Relaxed surfaces of PdIrAlGeTe2 (P21/c)

Miller indices refer to the conventional cell with roughly a = 13.1 Å, b = 6.4 Å, c = 6.5 Å, beta = 116.5°. A slab's termination, or an adsorbate's site, needn't be the most stable one. Unless it was free, the lattice is the bulk crystal's, which may come from another functional.

A (100) slab with CO added as an adsorbate (Al4CGe4Ir4OPd4Te8), relaxed in HSE06+D4 with the first 12 atoms held:
26
Lattice="6.4224 0 0 0 6.5299 0 0 0 24.1966" pbc="T T F"
Te 2.738 1.851 5.451
Te 0.473 5.116 5.451
Pd 0.162 0.825 6.807
Pd 3.049 4.09 6.807
Al 0.818 3.165 7.116
Al 2.393 6.43 7.116
Ge 5.439 0.116 8.803
Ge 4.195 3.381 8.803
Ir 6.332 2.349 9.218
Ir 3.301 5.614 9.218
Te 2.41 1.562 9.874
Te 0.801 4.827 9.874
Te 5.623 2.264 11.778
Te 4.009 5.528 11.797
Ir 3.137 1.492 12.412
Ir 0.054 4.736 12.422
Ge 0.997 0.43 12.84
Ge 2.197 3.703 12.843
Al 4.139 0.685 14.44
Al 5.509 3.813 14.485
Pd 6.275 6.233 14.839
Pd 3.117 2.867 14.972
Te 0.476 2.075 15.82
Te 3.813 5.24 16.096
C 3.598 2.052 16.728
O 3.681 1.857 17.838
